Relaxed structures from a DFT study of the gas-phase oxidative addition IrH(PF3)3 + H2 → IrH3(PF3)3

They can include metastable forms and fragments. Learned potentials proposed many of the starting structures.

A free molecule (9 F, 1 H, 1 Ir and 3 P atoms, singlet), relaxed in ωB97X-D3(BJ):
14
pbc="F F F"
Ir 0.438 -0.109 0.254
F -2.098 -0.725 2.246
P -0.607 -1.061 1.938
F -0.04 -0.952 3.383
F -0.74 -2.605 1.844
F 3.018 0.386 -1.703
P 1.539 -0.096 -1.647
F 0.989 0.693 -2.875
F 1.71 -1.481 -2.324
F -2.096 1.069 -1.418
P -1.064 1.396 -0.295
F -2.066 1.928 0.778
F -0.574 2.774 -0.842
H 1.591 -1.218 0.662

A free molecule (9 F, 3 H, 1 Ir and 3 P atoms, singlet), relaxed in ωB97X-D3(BJ):
16
pbc="F F F"
Ir 0.469 0.515 0.132
F -1.016 -1.118 2.557
P -1.082 0.177 1.695
F -2.593 0.133 1.319
F -1.16 1.217 2.845
F -2.288 1.048 -1.568
P -0.762 0.767 -1.706
F -0.828 -0.365 -2.775
F -0.394 1.948 -2.643
F 2.817 -1.719 0.157
P 1.306 -1.531 -0.141
F 0.755 -2.728 0.689
F 1.265 -2.186 -1.553
H 1.741 1.033 -0.732
H 1.511 0.702 1.363
H 0.259 2.108 0.361

The products' complex (9 F, 3 H, 1 Ir and 3 P atoms, singlet), relaxed in ωB97X-D3(BJ):
16
pbc="F F F"
Ir 0.439 0.574 0.174
F -1.135 -1.344 2.349
P -1.124 0.058 1.673
F -2.626 0.131 1.26
F -1.194 0.933 2.953
F 2.998 -1.394 -0.157
P 1.446 -1.38 -0.178
F 1.191 -2.57 0.792
F 1.225 -2.128 -1.529
F -0.074 0.617 -3.048
P -0.799 0.7 -1.675
F -1.914 -0.359 -1.939
F -1.637 1.984 -1.922
H 1.464 0.797 1.413
H 0.088 2.124 0.49
H 1.652 1.258 -0.657
